Relaxed crystal structures

Ir2Ge3 (R-3c), relaxed in r2SCAN:
{"group": "R-3c", "cell": {"a": 6.153, "c": 16.497}, "sites": [["Ir", "12c", 0, 0, 0.1655], ["Ge", "18e", 0.3482, 0, 0.25]]}

Th2Ge3 (Immm), relaxed in r2SCAN:
{"group": "Immm", "cell": {"a": 4.172, "b": 6.89, "c": 8.457}, "sites": [["Th", "4i", 0, 0, 0.2667], ["Ge", "2b", 0, 0.5, 0.5], ["Ge", "4g", 0, 0.3084, 0]]}

Th2Ge3 (Fmmm), no spin, relaxed in r2SCAN:
{"group": "Fmmm", "cell": {"a": 8.155, "b": 8.413, "c": 14.214}, "sites": [["Th", "8f", 0.25, 0.25, 0.25], ["Th", "8h", 0, 0.2372, 0], ["Ge", "8i", 0, 0, 0.1755], ["Ge", "16n", 0.2168, 0, 0.4101]]}

Sr2Ge3 (Cmcm), relaxed in r2SCAN:
{"group": "Cmcm", "cell": {"a": 4.71, "b": 27.986, "c": 4.155}, "sites": [["Sr", "4c", 0, 0.0738, 0.25], ["Sr", "4c", 0, 0.7978, 0.25], ["Ge", "4c", 0, 0.3776, 0.25], ["Ge", "4c", 0, 0.4741, 0.25], ["Ge", "4c", 0, 0.6779, 0.25]]}

Ba2Ge3 (Cmcm), relaxed in r2SCAN:
{"group": "Cmcm", "cell": {"a": 5.03, "b": 27.446, "c": 4.365}, "sites": [["Ba", "4c", 0, 0.0707, 0.25], ["Ba", "4c", 0, 0.7995, 0.25], ["Ge", "4c", 0, 0.3831, 0.25], ["Ge", "4c", 0, 0.477, 0.25], ["Ge", "4c", 0, 0.6694, 0.25]]}
